Relaxed surfaces of NaNd3MnTi3O12 (P1)

Miller indices refer to the conventional cell with roughly a = 5.5 Å, b = 5.7 Å, c = 7.9 Å, alpha = 89.9°, beta = 89.8°, gamma = 89.9°. A slab's termination, or an adsorbate's site, needn't be the most stable one. Unless it was free, the lattice is the bulk crystal's, which may come from another functional.

A (1-11) slab (6 Mn, 6 Na, 18 Nd, 72 O and 18 Ti atoms), relaxed in r2SCAN with the first 48 atoms held:
120
Lattice="9.6089 0 0 3.014 14.2051 0 0 0 25.8212" pbc="T T F"
Na 6.272 2.909 11.083
Na 2.975 10.011 11.083
Nd 4.516 6.484 11.249
Nd 10.827 13.586 11.249
O 9.402 6.079 11.342
O 6.105 13.181 11.342
O 3.725 1.784 11.431
O 10.036 8.886 11.431
O 6.738 5.625 11.765
O 3.441 12.728 11.765
Mn 4.863 0.058 11.947
Ti 3.278 3.595 11.914
Mn 1.566 7.161 11.947
Ti 9.59 10.698 11.914
O 9.224 1.699 12.007
O 5.926 8.802 12.007
O 2.491 5.322 12.311
O 8.802 12.425 12.311
O 6.583 1.085 12.442
O 3.285 8.187 12.442
Nd 1.799 0.675 12.582
Nd 8.111 7.778 12.582
Nd 9.803 4.142 12.656
Nd 6.506 11.244 12.656
O 4.872 3.915 12.969
O 11.184 11.018 12.969
O 2.253 2.85 13.41
O 8.564 9.952 13.41
O 7.594 3.513 13.573
Ti 6.397 4.962 13.622
O 4.297 10.616 13.573
Ti 3.1 12.064 13.622
Ti 7.921 1.382 13.676
O 5.144 6.679 13.717
Ti 4.624 8.484 13.676
O 11.455 13.782 13.717
O 3.984 0.208 13.812
O 10.295 7.311 13.812
O 7.807 6.146 14.268
O 4.51 13.249 14.268
Na 2.999 5.826 14.572
Na 9.31 12.928 14.572
Nd 4.54 2.298 14.738
Nd 10.851 9.401 14.738
O 9.426 1.893 14.831
O 6.129 8.996 14.831
O 10.06 4.701 14.92
O 6.763 11.803 14.92
O 6.546 1.966 7.363
O 3.249 9.069 7.362
O 3.621 5.905 7.699
O 9.932 13.008 7.699
Nd 8.018 3.665 7.847
Nd 4.721 10.768 7.847
O 3.319 3.056 8.075
O 9.63 10.158 8.075
Ti 6.775 0.482 8.338
Ti 3.477 7.584 8.338
O 10.013 2.795 8.401
Mn 4.767 4.307 8.37
O 6.715 9.897 8.401
Mn 11.078 11.409 8.37
O 9.158 5.767 8.602
O 5.861 12.869 8.602
O 6.515 4.989 8.928
O 3.218 12.092 8.928
Nd 1.819 4.677 8.966
Nd 8.13 11.779 8.966
Nd 3.283 1.128 9.181
Nd 9.595 8.231 9.181
O 8.127 0.959 9.492
O 4.829 8.062 9.492
O 5.421 0.113 9.551
O 2.124 7.215 9.551
O 1.221 0.529 10.095
Ti 9.679 2.072 10.12
O 7.533 7.632 10.095
Ti 6.382 9.175 10.12
Ti 7.94 5.578 10.156
Ti 4.643 12.68 10.156
O 8.372 3.702 10.281
O 3.955 4.456 10.301
O 5.074 10.804 10.281
O 10.266 11.559 10.301
O 1.499 3.212 10.777
O 7.811 10.315 10.777
O 6.765 1.395 15.208
O 3.467 8.498 15.208
Mn 1.546 3.033 15.502
Ti 9.653 6.479 15.544
Mn 7.857 10.136 15.502
Ti 6.355 13.582 15.544
O 5.967 4.367 15.599
O 2.67 11.469 15.599
O 2.624 1.207 15.779
O 8.936 8.31 15.779
O 3.292 3.995 15.952
O 9.604 11.097 15.952
Nd 8.25 3.541 16.294
Nd 4.952 10.644 16.294
Nd 0.5 0.311 16.383
Nd 6.811 7.414 16.382
O 1.609 7.05 16.509
O 7.92 14.152 16.509
O 8.489 5.82 16.848
O 5.192 12.923 16.848
Ti 6.542 0.694 16.931
Ti 3.244 7.797 16.931
Ti 4.629 4.681 16.966
Ti 10.941 11.783 16.966
O 4.634 6.583 17.138
O 10.945 13.686 17.138
O 10.124 2.451 17.265
O 6.827 9.553 17.264
O 6.855 2.173 17.733
O 3.558 9.276 17.733
Na 2.57 2.699 18.251
Na 8.882 9.8 18.25
O 4.503 3.846 18.416
O 10.815 10.948 18.416
